Relaxed structures from a DFT study of these cases:
- the reaction La(CH3)2* + Cl* + CH4(g) → La(CH3)3* + HCl(g) at a top La atom (originally bonded to 8 Cl) on LaCl3(10-10)
- the reaction La(CH3)3* → La vacancy + La(CH3)3(g) at a top La atom (originally bonded to 8 Cl) on LaCl3(10-10)
- the reaction La* + 3 Cl* → La vacancy + LaCl3(g) at a top La atom (originally bonded to 8 Cl) on LaCl3(10-10)
- the reaction La* + 3 Cl* + 3 CH4(g) → La vacancy + La(CH3)3(g) + 3 HCl(g) at a top La atom (originally bonded to 8 Cl) on LaCl3(10-10)
- the etch reaction LaCl3(s) + 3 CH4(g) → La(CH3)3(g) + 3 HCl(g) of bulk LaCl3 (P63/m)
- a top La atom (originally bonded to 8 Cl) carrying 2 CH3 (the surface has 2 Cl fewer) on LaCl3(10-10)
- a top La atom (originally bonded to 8 Cl) carrying 3 CH3 (the surface has 3 Cl fewer) on LaCl3(10-10)

They can include metastable forms and reference structures, such as a clean host or a free molecule. Learned potentials proposed many of the starting structures, and made any amorphous part.

A slab (C3Cl69H9La24), relaxed in r2SCAN+rVV10 with the first 24 atoms held:
105
Lattice="14.9225 0 0 7.4612 13.1115 0 0 0 32.5" pbc="T T F"
Cl 4.605 1.092 6.001
Cl 12.065 1.092 6
Cl 4.604 5.463 6
Cl 12.065 5.463 6
Cl 12.065 9.834 6
Cl 19.526 9.833 6.001
Cl 1.692 1.092 7.381
Cl 9.152 1.092 7.381
Cl 9.153 5.463 7.381
Cl 16.614 5.463 7.381
Cl 9.153 9.833 7.381
Cl 16.614 9.833 7.381
La 3.735 3.277 7.649
La 11.196 3.277 7.649
La 11.196 7.648 7.649
La 18.657 7.647 7.649
La 11.196 12.018 7.649
La 18.657 12.018 7.649
Cl 6.613 3.278 7.957
Cl 14.074 3.277 7.956
Cl 6.613 7.648 7.957
Cl 14.074 7.648 7.956
Cl 14.074 12.018 7.957
Cl 21.535 12.018 7.956
Cl 4.501 1.096 9.484
Cl 11.956 1.092 9.479
Cl 4.499 5.455 9.485
Cl 11.958 5.462 9.485
Cl 11.961 9.841 9.49
Cl 19.42 9.83 9.489
La 7.433 1.088 9.755
La 14.892 1.094 9.784
La 7.429 5.466 9.753
La 14.891 5.455 9.779
La 7.419 9.837 9.778
La 14.885 9.836 9.772
Cl 1.937 3.273 9.973
Cl 9.4 3.278 9.964
Cl 16.857 7.646 9.971
Cl 9.39 7.656 9.959
Cl 9.395 12.02 9.975
Cl 16.855 12.014 9.957
Cl 6.327 3.27 11.382
Cl 13.743 3.263 11.391
Cl 6.271 7.614 11.401
Cl 13.753 7.644 11.371
Cl 21.203 12.038 11.387
Cl 13.746 12.06 11.412
Cl 8.699 1.057 12.44
Cl 8.678 5.497 12.431
Cl 1.176 1.101 12.51
Cl 16.109 5.44 12.486
Cl 8.611 9.822 12.458
Cl 16.087 9.857 12.451
Cl 13.023 5.479 13.867
Cl 12.988 9.829 13.854
Cl 20.452 9.844 13.866
Cl 13.029 1.084 14.004
Cl 5.587 1.23 13.991
La 7.724 3.268 13.978
Cl 5.569 5.316 13.96
La 14.915 3.276 14.12
La 7.482 7.643 14.093
La 14.944 7.652 14.069
La 7.454 12.01 14.104
La 14.991 12.031 14.103
Cl 17.888 7.712 14.291
Cl 10.431 11.963 14.304
Cl 10.511 3.272 14.35
Cl 10.384 7.61 14.355
Cl 17.85 12.08 14.419
Cl 2.912 3.274 14.528
Cl 8.238 5.35 15.907
Cl 8.32 9.809 15.877
Cl 15.732 9.827 15.857
Cl 0.874 1.082 16.005
Cl 8.265 1.192 15.977
Cl 15.799 5.499 15.955
La 3.695 0.905 16.125
La 3.703 5.682 16.11
La 11.186 5.373 16.239
La 11.189 9.731 16.175
La 18.631 10.013 16.243
Cl 13.301 3.372 16.523
Cl 5.778 7.671 16.46
Cl 13.242 7.655 16.473
Cl 20.755 11.945 16.513
Cl 13.227 11.982 16.459
La 11.26 1.1 16.557
Cl 4.698 3.281 17.391
H 9.497 2.891 17.84
Cl 10.316 11.936 17.839
C 10.311 3.632 17.865
Cl 10.292 7.655 17.855
Cl 17.767 7.697 17.852
H 16.894 11.07 17.945
C 17.788 11.716 17.887
H 9.796 4.497 18.326
H 17.447 12.642 18.369
H 11.035 3.306 18.621
H 18.513 11.312 18.619
C 12.128 1.024 18.849
H 12.865 1.816 19.025
H 12.611 0.069 19.081
H 11.321 1.165 19.581

A slab (C3Cl69H9La24), relaxed in r2SCAN+rVV10 with the first 24 atoms held:
105
Lattice="14.9225 0 0 7.4612 13.1115 0 0 0 32.5" pbc="T T F"
Cl 4.605 1.092 6.001
Cl 12.065 1.092 6
Cl 4.604 5.463 6
Cl 12.065 5.463 6
Cl 12.065 9.834 6
Cl 19.526 9.833 6.001
Cl 1.692 1.092 7.381
Cl 9.152 1.092 7.381
Cl 9.153 5.463 7.381
Cl 16.614 5.463 7.381
Cl 9.153 9.833 7.381
Cl 16.614 9.833 7.381
La 3.735 3.277 7.649
La 11.196 3.277 7.649
La 11.196 7.648 7.649
La 18.657 7.647 7.649
La 11.196 12.018 7.649
La 18.657 12.018 7.649
Cl 6.613 3.278 7.957
Cl 14.074 3.277 7.956
Cl 6.613 7.648 7.957
Cl 14.074 7.648 7.956
Cl 14.074 12.018 7.957
Cl 21.535 12.018 7.956
Cl 4.501 1.095 9.484
Cl 11.957 1.092 9.48
Cl 4.499 5.455 9.485
Cl 11.958 5.463 9.485
Cl 11.961 9.841 9.491
Cl 19.42 9.83 9.489
La 7.432 1.086 9.755
La 14.892 1.094 9.784
La 7.428 5.466 9.75
La 14.891 5.456 9.779
La 7.42 9.838 9.777
La 14.884 9.836 9.775
Cl 1.938 3.274 9.972
Cl 9.399 3.276 9.964
Cl 16.856 7.647 9.972
Cl 9.39 7.656 9.958
Cl 9.396 12.021 9.974
Cl 16.855 12.013 9.959
Cl 6.324 3.268 11.38
Cl 13.744 3.266 11.391
Cl 6.271 7.616 11.398
Cl 13.752 7.643 11.375
Cl 21.206 12.037 11.386
Cl 13.747 12.06 11.418
Cl 8.698 1.058 12.444
Cl 8.678 5.497 12.425
Cl 1.181 1.099 12.507
Cl 16.109 5.442 12.486
Cl 8.619 9.822 12.457
Cl 16.081 9.858 12.456
Cl 5.565 5.318 13.949
Cl 13.02 5.478 13.882
Cl 12.987 9.826 13.863
Cl 20.454 9.846 13.862
Cl 13.033 1.085 13.992
Cl 5.591 1.228 13.996
La 7.718 3.271 13.972
La 14.922 3.276 14.115
La 7.484 7.646 14.084
La 14.943 7.651 14.075
La 7.458 12.01 14.105
La 14.993 12.032 14.113
Cl 10.512 3.28 14.346
Cl 17.887 7.714 14.29
Cl 10.434 11.96 14.309
Cl 10.389 7.596 14.365
Cl 17.846 12.077 14.416
Cl 2.916 3.27 14.526
Cl 8.229 5.364 15.884
Cl 8.323 9.806 15.876
Cl 15.731 9.826 15.865
Cl 0.878 1.08 16.003
Cl 8.272 1.225 15.996
Cl 15.804 5.497 15.955
La 3.696 0.902 16.129
La 3.706 5.681 16.106
La 11.19 9.72 16.181
La 18.635 10.012 16.246
La 11.183 5.347 16.261
La 11.253 1.116 16.526
Cl 13.313 3.368 16.516
Cl 13.24 7.643 16.482
Cl 5.781 7.67 16.454
Cl 20.757 11.948 16.511
Cl 13.232 11.984 16.464
Cl 4.701 3.28 17.389
Cl 10.319 11.929 17.841
C 10.375 3.63 17.896
Cl 10.287 7.636 17.857
Cl 17.771 7.691 17.852
C 17.796 11.709 17.885
H 9.524 4.325 18.021
H 16.921 11.041 17.977
H 9.987 2.708 18.345
H 17.432 12.643 18.332
H 11.15 3.957 18.617
H 18.54 11.352 18.623
C 12.074 1.093 18.838
H 12.668 0.194 19.037
H 12.715 1.962 19.026
H 11.272 1.12 19.587

A slab (C3Cl69H9La24), relaxed in r2SCAN+rVV10 with the first 24 atoms held:
105
Lattice="14.9225 0 0 7.4612 13.1115 0 0 0 32.5" pbc="T T F"
Cl 4.605 1.092 6.001
Cl 12.065 1.092 6
Cl 4.604 5.463 6
Cl 12.065 5.463 6
Cl 12.065 9.834 6
Cl 19.526 9.833 6.001
Cl 1.692 1.092 7.381
Cl 9.152 1.092 7.381
Cl 9.153 5.463 7.381
Cl 16.614 5.463 7.381
Cl 9.153 9.833 7.381
Cl 16.614 9.833 7.381
La 3.735 3.277 7.649
La 11.196 3.277 7.649
La 11.196 7.648 7.649
La 18.657 7.647 7.649
La 11.196 12.018 7.649
La 18.657 12.018 7.649
Cl 6.613 3.278 7.957
Cl 14.074 3.277 7.956
Cl 6.613 7.648 7.957
Cl 14.074 7.648 7.956
Cl 14.074 12.018 7.957
Cl 21.535 12.018 7.956
Cl 4.501 1.096 9.484
Cl 11.956 1.092 9.48
Cl 4.499 5.455 9.485
Cl 11.959 5.463 9.486
Cl 11.961 9.84 9.49
Cl 19.42 9.83 9.49
La 7.432 1.088 9.754
La 14.891 1.094 9.784
La 7.429 5.466 9.753
La 14.892 5.454 9.779
La 7.419 9.838 9.778
La 14.885 9.836 9.772
Cl 1.938 3.273 9.972
Cl 9.4 3.278 9.964
Cl 16.857 7.646 9.97
Cl 9.39 7.656 9.959
Cl 9.394 12.021 9.975
Cl 16.855 12.014 9.957
Cl 6.328 3.27 11.382
Cl 13.745 3.262 11.393
Cl 6.27 7.614 11.402
Cl 13.755 7.644 11.372
Cl 21.203 12.039 11.388
Cl 13.746 12.059 11.412
Cl 8.699 1.055 12.437
Cl 8.677 5.498 12.431
Cl 1.177 1.101 12.511
Cl 16.112 5.439 12.485
Cl 8.612 9.822 12.457
Cl 16.089 9.858 12.451
Cl 13.027 5.477 13.865
Cl 12.99 9.826 13.854
Cl 20.452 9.844 13.866
Cl 13.031 1.086 14.014
Cl 5.588 1.23 13.989
La 7.727 3.267 13.975
Cl 5.573 5.314 13.964
La 14.919 3.275 14.121
La 7.483 7.642 14.093
La 14.949 7.652 14.067
La 7.456 12.01 14.104
La 14.993 12.031 14.102
Cl 10.513 3.27 14.339
Cl 10.386 7.61 14.35
Cl 17.892 7.713 14.292
Cl 10.433 11.963 14.303
Cl 17.853 12.087 14.425
Cl 2.915 3.274 14.529
Cl 8.243 5.351 15.91
Cl 8.324 9.808 15.876
Cl 15.734 9.827 15.857
Cl 0.878 1.081 16.007
Cl 8.266 1.185 15.972
Cl 15.803 5.5 15.955
La 3.697 0.904 16.125
La 3.706 5.683 16.112
La 11.189 5.371 16.226
La 11.193 9.729 16.173
La 18.632 10.018 16.244
Cl 13.306 3.379 16.529
Cl 5.78 7.673 16.461
Cl 13.245 7.652 16.47
Cl 20.759 11.942 16.511
Cl 13.229 11.98 16.456
La 11.266 1.103 16.582
Cl 4.695 3.281 17.395
H 9.371 3.02 17.69
C 10.301 3.59 17.82
Cl 10.32 11.933 17.838
Cl 10.298 7.648 17.85
Cl 17.77 7.702 17.852
H 16.882 11.104 17.93
C 17.793 11.727 17.891
H 9.963 4.451 18.429
H 17.478 12.648 18.398
H 10.95 3.039 18.514
H 18.503 11.286 18.619
C 12.185 0.996 18.864
H 12.661 0.028 19.048
H 12.946 1.769 19.024
H 11.421 1.13 19.641

A slab (C3Cl69H9La24), relaxed in r2SCAN+rVV10 with the first 24 atoms held:
105
Lattice="14.9225 0 0 7.4612 13.1115 0 0 0 32.5" pbc="T T F"
Cl 4.605 1.092 6.001
Cl 12.065 1.092 6
Cl 4.604 5.463 6
Cl 12.065 5.463 6
Cl 12.065 9.834 6
Cl 19.526 9.833 6.001
Cl 1.692 1.092 7.381
Cl 9.152 1.092 7.381
Cl 9.153 5.463 7.381
Cl 16.614 5.463 7.381
Cl 9.153 9.833 7.381
Cl 16.614 9.833 7.381
La 3.735 3.277 7.649
La 11.196 3.277 7.649
La 11.196 7.648 7.649
La 18.657 7.647 7.649
La 11.196 12.018 7.649
La 18.657 12.018 7.649
Cl 6.613 3.278 7.957
Cl 14.074 3.277 7.956
Cl 6.613 7.648 7.957
Cl 14.074 7.648 7.956
Cl 14.074 12.018 7.957
Cl 21.535 12.018 7.956
Cl 4.498 1.09 9.483
Cl 11.959 1.091 9.483
Cl 4.495 5.463 9.484
Cl 11.96 5.464 9.487
Cl 11.96 9.835 9.484
Cl 19.42 9.832 9.486
La 7.427 1.09 9.765
La 14.891 1.094 9.782
La 7.425 5.463 9.759
La 14.89 5.457 9.776
La 7.428 9.836 9.768
La 14.891 9.836 9.766
Cl 1.936 3.275 9.974
Cl 9.395 3.276 9.967
Cl 16.856 7.647 9.974
Cl 9.396 7.651 9.966
Cl 9.395 12.022 9.975
Cl 16.859 12.018 9.966
Cl 6.28 3.273 11.374
Cl 13.741 3.27 11.389
Cl 6.291 7.644 11.381
Cl 13.75 7.66 11.382
Cl 13.752 12.017 11.386
Cl 21.205 12.022 11.391
Cl 8.625 5.465 12.445
Cl 1.148 1.099 12.503
Cl 8.631 1.084 12.46
Cl 16.082 5.447 12.482
Cl 8.633 9.837 12.467
Cl 16.111 9.852 12.475
Cl 13.011 5.467 13.835
Cl 20.452 9.81 13.833
Cl 5.505 1.092 13.881
Cl 13.002 1.09 13.916
Cl 5.52 5.449 13.876
Cl 13.006 9.848 13.887
La 7.486 3.274 14.064
La 7.53 7.623 14.071
La 14.967 7.669 14.061
La 7.483 12.006 14.097
La 14.965 12.041 14.093
Cl 10.418 3.311 14.239
La 14.865 3.28 14.15
Cl 10.434 7.64 14.334
Cl 17.907 7.642 14.33
Cl 2.911 3.262 14.398
Cl 10.412 12.006 14.378
Cl 17.872 12.04 14.43
Cl 0.808 1.049 15.942
Cl 8.296 1.147 15.889
Cl 8.336 5.407 15.897
Cl 15.783 5.521 15.894
Cl 8.311 9.807 15.893
Cl 15.814 9.855 15.929
La 11.268 5.336 16.122
La 18.688 9.798 16.094
La 3.705 1.069 16.201
La 11.223 1.297 16.235
La 3.727 5.443 16.189
La 11.192 9.782 16.196
Cl 5.783 7.632 16.44
Cl 13.268 7.647 16.438
Cl 5.739 3.273 16.478
Cl 20.628 11.932 16.495
Cl 13.234 12.018 16.475
C 13.4 3.373 16.696
H 14.501 3.378 16.716
H 13.225 2.498 17.35
H 13.222 4.206 17.405
H 17.395 11.823 17.417
H 9.478 2.921 17.748
C 10.471 3.396 17.768
Cl 10.364 7.581 17.813
Cl 17.816 7.68 17.823
Cl 2.817 3.275 17.851
Cl 10.325 11.986 17.853
C 17.882 12.68 17.924
H 10.281 4.303 18.373
H 11.095 2.794 18.455
H 18.677 12.292 18.573
H 17.085 13.054 18.58
